Relaxed structures from a DFT study of these cases:
- pseudomorphic Cu on V(110)
- Cu (Fm-3m)

They can include metastable forms and reference structures, such as a clean host or a free molecule. Learned potentials proposed many of the starting structures, and made any amorphous part.

Whole layers (CuV8, net moment 1.1 μB), relaxed in r2SCAN+rVV10 with the first 2 atoms held:
9
Lattice="2.5766 0 0 1.7177 2.4292 0 0 0 36.7" pbc="T T F"
V 0 0 2
V 0.859 1.215 4.104
V 4.291 2.428 6.197
V 3.427 1.211 8.304
V 4.284 2.425 10.403
V 3.423 1.211 12.518
V 4.281 2.426 14.62
V 3.422 1.212 16.648
Cu 4.281 2.426 18.66

Whole layers (CuV8), relaxed in PBEsol with the first 2 atoms held:
9
Lattice="2.5623 0 0 1.7082 2.4158 0 0 0 36.4963" pbc="T T F"
V 0 0 1.989
V 0.854 1.208 4.081
V 1.707 2.414 6.151
V 3.412 1.203 8.247
V 4.264 2.408 10.332
V 3.408 1.198 12.434
V 4.261 2.404 14.526
V 3.406 1.196 16.544
Cu 4.252 2.409 18.56

Whole layers (CuV8), relaxed in rev-vdW-DF2 with the first 2 atoms held:
9
Lattice="2.5773 0 0 1.7182 2.4299 0 0 0 36.7099" pbc="T T F"
V 0 0 2.001
V 0.859 1.215 4.105
V 2.577 0 6.188
V 3.434 1.217 8.297
V 2.574 0.002 10.396
V 3.432 1.218 12.511
V 2.572 0.004 14.613
V 3.432 1.218 16.644
Cu 2.574 0.002 18.691

Whole layers (CuV8), relaxed in RPBE with the first 2 atoms held:
9
Lattice="2.6165 0 0 1.7443 2.4669 0 0 0 37.2685" pbc="T T F"
V 0 0 2.031
V 0.872 1.233 4.167
V 1.746 2.466 6.28
V 0.875 1.233 8.421
V 1.749 2.466 10.553
V 0.878 1.233 12.697
V 0.007 0 14.836
V 0.879 1.233 16.888
Cu 1.754 2.465 18.965

Whole layers (Cu2V8, net moment 1.1 μB), relaxed in r2SCAN+rVV10 with the first 2 atoms held:
10
Lattice="2.5766 0 0 1.7177 2.4292 0 0 0 36.7" pbc="T T F"
V 0 0 2
V 0.859 1.215 4.104
V 2.575 0.001 6.197
V 3.433 1.217 8.305
V 2.573 0.003 10.409
V 3.43 1.219 12.514
V 2.57 0.006 14.619
V 3.427 1.221 16.673
Cu 1.721 2.427 18.731
Cu 1.112 1.036 20.618

Whole layers (Cu2V8), relaxed in PBEsol with the first 2 atoms held:
10
Lattice="2.5623 0 0 1.7082 2.4158 0 0 0 36.4963" pbc="T T F"
V 0 0 1.989
V 0.854 1.208 4.081
V 0.002 0.002 6.151
V 0.858 1.213 8.248
V 0.005 0.008 10.337
V 3.423 1.218 12.43
V 2.57 0.011 14.523
V 3.423 1.22 16.571
Cu 1.735 2.413 18.631
Cu 1.156 1.011 20.531

Whole layers (Cu2V8), relaxed in rev-vdW-DF2 with the first 2 atoms held:
10
Lattice="2.5773 0 0 1.7182 2.4299 0 0 0 36.7099" pbc="T T F"
V 0 0 2
V 0.859 1.215 4.105
V 0.002 0.002 6.187
V 0.863 1.22 8.296
V 0.006 0.007 10.398
V 0.867 1.224 12.502
V 0.009 0.01 14.606
V 0.869 1.225 16.669
Cu 1.758 2.419 18.752
Cu 1.192 0.996 20.694

Whole layers (Cu2V8), relaxed in RPBE with the first 2 atoms held:
10
Lattice="2.6165 0 0 1.7443 2.4669 0 0 0 37.2685" pbc="T T F"
V 0 0 2.031
V 0.872 1.233 4.167
V 2.614 0 6.279
V 3.483 1.233 8.42
V 4.353 2.466 10.555
V 3.479 1.231 12.691
V 4.351 2.464 14.831
V 3.478 1.231 16.911
Cu 1.759 2.446 19.029
Cu 1.168 1.014 21.009

Whole layers (Cu3V8, net moment 1.1 μB), relaxed in r2SCAN+rVV10 with the first 2 atoms held:
11
Lattice="2.5766 0 0 1.7177 2.4292 0 0 0 36.7" pbc="T T F"
V 0 0 2
V 0.859 1.215 4.104
V 2.577 0.001 6.198
V 0.862 1.218 8.303
V 0.007 0.006 10.407
V 0.868 1.222 12.515
V 0.01 0.008 14.614
V 0.869 1.223 16.651
Cu 0.015 0.005 18.715
Cu 0.997 1.133 20.656
Cu 2.48 0.085 22.539

Whole layers (Cu3V8, net moment 1.1 μB), relaxed in r2SCAN+rVV10 with the first 2 atoms held:
11
Lattice="2.5766 0 0 1.7177 2.4292 0 0 0 36.7" pbc="T T F"
V 0 0 2
V 0.859 1.215 4.104
V 0.002 0.002 6.198
V 0.864 1.221 8.303
V 0.008 0.011 10.408
V 3.445 1.23 12.516
V 2.587 0.017 14.615
V 3.446 1.232 16.652
Cu 0.022 0.009 18.716
Cu 1.137 1.044 20.657
Cu 2.266 2.067 22.539

Whole layers (Cu3V8), relaxed in PBEsol with the first 2 atoms held:
11
Lattice="2.5623 0 0 1.7082 2.4158 0 0 0 36.4963" pbc="T T F"
V 0 0 1.989
V 0.854 1.208 4.081
V 2.562 0 6.152
V 3.415 1.208 8.25
V 2.559 0 10.341
V 3.411 1.208 12.438
V 4.265 2.415 14.527
V 3.412 1.206 16.563
Cu 1.719 2.403 18.63
Cu 1.141 1.001 20.582
Cu 2.28 2.007 22.473

Whole layers (Cu3V8), relaxed in rev-vdW-DF2 with the first 2 atoms held:
11
Lattice="2.5773 0 0 1.7182 2.4299 0 0 0 36.7099" pbc="T T F"
V 0 0 2
V 0.859 1.215 4.105
V 1.72 2.429 6.189
V 0.862 1.213 8.298
V 1.724 2.427 10.4
V 0.866 1.211 12.508
V 1.727 2.425 14.608
V 0.87 1.209 16.659
Cu 1.752 2.408 18.75
Cu 1.193 0.982 20.737
Cu 2.35 1.986 22.672

Whole layers (Cu3V8), relaxed in RPBE with the first 2 atoms held:
11
Lattice="2.6165 0 0 1.7443 2.4669 0 0 0 37.2685" pbc="T T F"
V 0 0 2.031
V 0.872 1.233 4.167
V 0.001 0.001 6.28
V 0.875 1.238 8.42
V 0.005 0.006 10.555
V 0.879 1.242 12.692
V 0.006 0.009 14.827
V 3.494 1.242 16.896
Cu 1.762 2.466 19.024
Cu 1.176 1.03 21.056
Cu 2.337 2.058 23.029

Whole layers (CuV8, net moment 2.9 μB), relaxed in r2SCAN+rVV10 with the first 2 atoms held:
9
Lattice="2.5766 0 0 1.7177 2.4292 0 0 0 36.7" pbc="T T F"
V 0 0 2
V 0.859 1.215 4.104
V 2.576 0 6.199
V 3.434 1.214 8.304
V 4.293 2.428 10.409
V 3.434 1.213 12.516
V 1.716 2.427 14.54
Cu 0.859 1.21 16.627
V 2.568 0.002 18.715

Whole layers (CuV8), relaxed in PBEsol with the first 2 atoms held:
9
Lattice="2.5623 0 0 1.7082 2.4158 0 0 0 36.4963" pbc="T T F"
V 0 0 1.989
V 0.854 1.208 4.081
V 1.709 2.415 6.154
V 0.855 1.206 8.248
V 1.711 2.414 10.338
V 0.857 1.205 12.431
V 1.711 2.413 14.453
Cu 0.859 1.204 16.554
V 1.716 2.41 18.623

Whole layers (CuV8), relaxed in rev-vdW-DF2 with the first 2 atoms held:
9
Lattice="2.5773 0 0 1.7182 2.4299 0 0 0 36.7099" pbc="T T F"
V 0 0 2.001
V 0.859 1.215 4.105
V 2.577 0 6.191
V 3.436 1.216 8.297
V 2.577 0 10.398
V 3.436 1.215 12.503
V 2.577 0 14.536
Cu 0.86 1.214 16.66
V 1.721 2.428 18.757

Whole layers (CuV8, net moment 0.6 μB), relaxed in RPBE with the first 2 atoms held:
9
Lattice="2.6165 0 0 1.7443 2.4669 0 0 0 37.2685" pbc="T T F"
V 0 0 2.031
V 0.872 1.233 4.167
V 1.745 2.465 6.282
V 0.874 1.23 8.424
V 1.746 2.462 10.559
V 0.874 1.228 12.697
V 1.747 2.461 14.752
Cu 0.875 1.226 16.919
V 1.749 2.459 19.056
